Relaxed structures from a DFT study of these cases:
- pseudomorphic Os on Pd(111)
- Os (P63/mmc)

They can include metastable forms and reference structures, such as a clean host or a free molecule. Learned potentials proposed many of the starting structures, and made any amorphous part.

Whole layers (OsPd8, net moment 2.6 μB), relaxed in r2SCAN+rVV10 with the first 2 atoms held:
9
Lattice="2.7509 0 0 1.3755 2.3824 0 0 0 37.7" pbc="T T F"
Pd 1.375 0.794 2
Pd 2.751 1.588 4.246
Pd 0 0 6.485
Pd 1.376 0.794 8.733
Pd 2.752 1.588 10.983
Pd 1.376 2.382 13.238
Pd 1.376 0.793 15.498
Pd 2.752 1.587 17.761
Os 1.377 2.382 19.889

Whole layers (OsPd8, net moment 2.9 μB), relaxed in r2SCAN+rVV10 with the first 2 atoms held:
9
Lattice="2.7509 0 0 1.3755 2.3824 0 0 0 37.7" pbc="T T F"
Pd 1.375 0.794 2
Pd 2.751 1.588 4.246
Pd 0 0 6.486
Pd 1.376 0.794 8.733
Pd 2.752 1.589 10.983
Pd 0.002 0.001 13.236
Pd 1.377 0.795 15.494
Pd 2.753 1.589 17.78
Os 1.378 0.795 19.918

Whole layers (OsPd8), relaxed in PBEsol with the first 2 atoms held:
9
Lattice="2.7403 0 0 1.3701 2.3732 0 0 0 37.5545" pbc="T T F"
Pd 1.37 0.791 1.992
Pd 2.74 1.582 4.23
Pd 0 0 6.46
Pd 1.37 0.791 8.694
Pd 2.741 1.582 10.93
Pd 0.001 0 13.174
Pd 1.371 0.791 15.421
Pd 2.741 1.582 17.675
Os 1.371 2.373 19.799

Whole layers (OsPd8), relaxed in rev-vdW-DF2 with the first 2 atoms held:
9
Lattice="2.769 0 0 1.3845 2.3981 0 0 0 37.9481" pbc="T T F"
Pd 1.385 0.799 2.013
Pd 2.769 1.599 4.274
Pd 0 0 6.527
Pd 1.385 0.799 8.784
Pd 2.769 1.599 11.045
Pd 0 0 13.312
Pd 1.385 0.799 15.583
Pd 2.769 1.599 17.858
Os 0 0 19.997

Whole layers (OsPd8, net moment 1.8 μB), relaxed in RPBE with the first 2 atoms held:
9
Lattice="2.8144 0 0 1.4072 2.4373 0 0 0 38.5694" pbc="T T F"
Pd 1.407 0.812 2.046
Pd 2.814 1.625 4.344
Pd 1.408 2.437 6.632
Pd 1.408 0.812 8.928
Pd 2.815 1.624 11.227
Pd 1.408 2.437 13.532
Pd 1.408 0.812 15.842
Pd 2.816 1.624 18.155
Os 1.409 2.436 20.3

Whole layers (Os2Pd8, net moment 2.8 μB), relaxed in r2SCAN+rVV10 with the first 2 atoms held:
10
Lattice="2.7509 0 0 1.3755 2.3824 0 0 0 37.7" pbc="T T F"
Pd 1.375 0.794 2
Pd 2.751 1.588 4.246
Pd 1.375 2.381 6.486
Pd 1.375 0.792 8.735
Pd 2.75 1.585 10.984
Pd 1.375 2.378 13.237
Pd 1.375 0.789 15.501
Pd 2.75 1.582 17.776
Os 1.375 2.376 20.024
Os 1.375 0.788 22.055

Whole layers (Os2Pd8, net moment 2.9 μB), relaxed in r2SCAN+rVV10 with the first 2 atoms held:
10
Lattice="2.7509 0 0 1.3755 2.3824 0 0 0 37.7" pbc="T T F"
Pd 1.375 0.794 2
Pd 2.751 1.588 4.246
Pd 2.751 0 6.486
Pd 1.375 0.795 8.734
Pd 2.75 1.589 10.982
Pd 2.75 0.001 13.235
Pd 1.374 0.795 15.498
Pd 2.75 1.59 17.775
Os 2.75 0.001 19.974
Os 2.75 1.59 22

Whole layers (Os2Pd8), relaxed in PBEsol with the first 2 atoms held:
10
Lattice="2.7403 0 0 1.3701 2.3732 0 0 0 37.5545" pbc="T T F"
Pd 1.37 0.791 1.992
Pd 2.74 1.582 4.23
Pd 0 0 6.459
Pd 1.37 0.791 8.693
Pd 2.741 1.582 10.928
Pd 1.371 2.373 13.169
Pd 1.371 0.791 15.419
Pd 2.741 1.582 17.685
Os 1.371 2.373 19.877
Os 2.741 1.582 21.909

Whole layers (Os2Pd8), relaxed in rev-vdW-DF2 with the first 2 atoms held:
10
Lattice="2.769 0 0 1.3845 2.3981 0 0 0 37.9481" pbc="T T F"
Pd 1.385 0.799 2.013
Pd 2.769 1.599 4.274
Pd 0 0 6.527
Pd 1.385 0.799 8.784
Pd 2.769 1.599 11.041
Pd 0 0 13.306
Pd 1.385 0.799 15.58
Pd 2.769 1.599 17.867
Os 0 0 20.076
Os 2.769 1.599 22.113

Whole layers (Os2Pd8, net moment 2 μB), relaxed in RPBE with the first 2 atoms held:
10
Lattice="2.8144 0 0 1.4072 2.4373 0 0 0 38.5694" pbc="T T F"
Pd 1.407 0.812 2.046
Pd 2.814 1.625 4.344
Pd 1.408 2.437 6.632
Pd 1.409 0.811 8.93
Pd 2.817 1.623 11.227
Pd 1.41 2.436 13.529
Pd 1.411 0.811 15.843
Pd 2.818 1.623 18.173
Os 1.41 2.436 20.395
Os 2.817 1.624 22.427

Whole layers (Os3Pd8, net moment 2.9 μB), relaxed in r2SCAN+rVV10 with the first 2 atoms held:
11
Lattice="2.7509 0 0 1.3755 2.3824 0 0 0 37.7" pbc="T T F"
Pd 1.375 0.794 2
Pd 2.751 1.588 4.246
Pd 0 0 6.484
Pd 1.375 0.794 8.731
Pd 2.751 1.587 10.977
Pd 1.375 2.381 13.228
Pd 1.375 0.793 15.489
Pd 2.75 1.588 17.761
Os 4.126 2.382 19.982
Os 2.75 1.588 22.071
Os 4.126 2.382 24.139

Whole layers (Os3Pd8, net moment 2.9 μB), relaxed in r2SCAN+rVV10 with the first 2 atoms held:
11
Lattice="2.7509 0 0 1.3755 2.3824 0 0 0 37.7" pbc="T T F"
Pd 1.375 0.794 2
Pd 2.751 1.588 4.246
Pd 0 0 6.486
Pd 1.376 0.794 8.735
Pd 2.751 1.588 10.983
Pd 1.376 2.382 13.235
Pd 1.376 0.794 15.498
Pd 2.751 1.588 17.769
Os 1.375 2.382 19.976
Os 2.751 1.588 22.108
Os 1.375 0.794 24.225

Whole layers (Os3Pd8), relaxed in PBEsol with the first 2 atoms held:
11
Lattice="2.7403 0 0 1.3701 2.3732 0 0 0 37.5545" pbc="T T F"
Pd 1.37 0.791 1.992
Pd 2.74 1.582 4.23
Pd 1.37 2.373 6.459
Pd 1.37 0.791 8.694
Pd 2.74 1.581 10.928
Pd 1.37 2.372 13.168
Pd 1.37 0.79 15.418
Pd 2.741 1.581 17.68
Os 1.37 2.372 19.896
Os 2.741 1.581 21.99
Os 1.371 2.372 24.061

Whole layers (Os3Pd8), relaxed in rev-vdW-DF2 with the first 2 atoms held:
11
Lattice="2.769 0 0 1.3845 2.3981 0 0 0 37.9481" pbc="T T F"
Pd 1.385 0.799 2.013
Pd 2.769 1.599 4.274
Pd 0 0 6.526
Pd 1.385 0.799 8.783
Pd 2.769 1.598 11.041
Pd 1.385 2.398 13.304
Pd 1.385 0.799 15.577
Pd 2.77 1.598 17.861
Os 1.385 2.398 20.092
Os 2.77 1.598 22.193
Os 1.385 2.398 24.272

Whole layers (Os3Pd8, net moment 2 μB), relaxed in RPBE with the first 2 atoms held:
11
Lattice="2.8144 0 0 1.4072 2.4373 0 0 0 38.5694" pbc="T T F"
Pd 1.407 0.812 2.046
Pd 2.814 1.625 4.344
Pd 2.814 0 6.633
Pd 1.407 0.812 8.932
Pd 2.814 1.625 11.23
Pd 2.814 0 13.533
Pd 1.406 0.813 15.848
Pd 2.813 1.625 18.175
Os 2.813 0.001 20.419
Os 2.813 1.625 22.519
Os 2.813 0.001 24.595

Whole layers (OsPd8, net moment 2.2 μB), relaxed in r2SCAN+rVV10 with the first 2 atoms held:
9
Lattice="2.7509 0 0 1.3755 2.3824 0 0 0 37.7" pbc="T T F"
Pd 1.375 0.794 2
Pd 2.751 1.588 4.246
Pd 0 0 6.484
Pd 1.375 0.794 8.732
Pd 2.751 1.588 10.987
Pd 2.751 0 13.249
Pd 1.375 0.794 15.524
Os 2.751 1.589 17.66
Pd 2.75 0 19.839

Whole layers (OsPd8, net moment 2.2 μB), relaxed in r2SCAN+rVV10 with the first 2 atoms held:
9
Lattice="2.7509 0 0 1.3755 2.3824 0 0 0 37.7" pbc="T T F"
Pd 1.375 0.794 2
Pd 2.751 1.588 4.246
Pd 0 0 6.484
Pd 1.375 0.794 8.732
Pd 2.751 1.589 10.986
Pd 2.751 0.001 13.248
Pd 1.375 0.795 15.524
Os 2.751 1.589 17.652
Pd 1.376 0.795 19.822

Whole layers (OsPd8), relaxed in PBEsol with the first 2 atoms held:
9
Lattice="2.7403 0 0 1.3701 2.3732 0 0 0 37.5545" pbc="T T F"
Pd 1.37 0.791 1.992
Pd 2.74 1.582 4.23
Pd 0 0 6.459
Pd 1.37 0.791 8.694
Pd 2.74 1.582 10.937
Pd 1.37 2.373 13.185
Pd 1.37 0.791 15.452
Os 2.74 1.582 17.579
Pd 1.37 0.79 19.744

Whole layers (OsPd8), relaxed in rev-vdW-DF2 with the first 2 atoms held:
9
Lattice="2.769 0 0 1.3845 2.3981 0 0 0 37.9481" pbc="T T F"
Pd 1.385 0.799 2.013
Pd 2.769 1.599 4.274
Pd 0 0 6.527
Pd 1.385 0.799 8.785
Pd 2.769 1.599 11.051
Pd 0 0 13.323
Pd 1.385 0.8 15.61
Os 2.769 1.599 17.75
Pd 1.385 0.8 19.931

Whole layers (OsPd8, net moment 1.5 μB), relaxed in RPBE with the first 2 atoms held:
9
Lattice="2.8144 0 0 1.4072 2.4373 0 0 0 38.5694" pbc="T T F"
Pd 1.407 0.812 2.046
Pd 2.814 1.625 4.344
Pd 0 0 6.63
Pd 1.407 0.812 8.927
Pd 2.814 1.625 11.231
Pd 1.407 2.437 13.543
Pd 1.407 0.812 15.871
Os 2.814 1.625 18.016
Pd 1.407 0.812 20.203
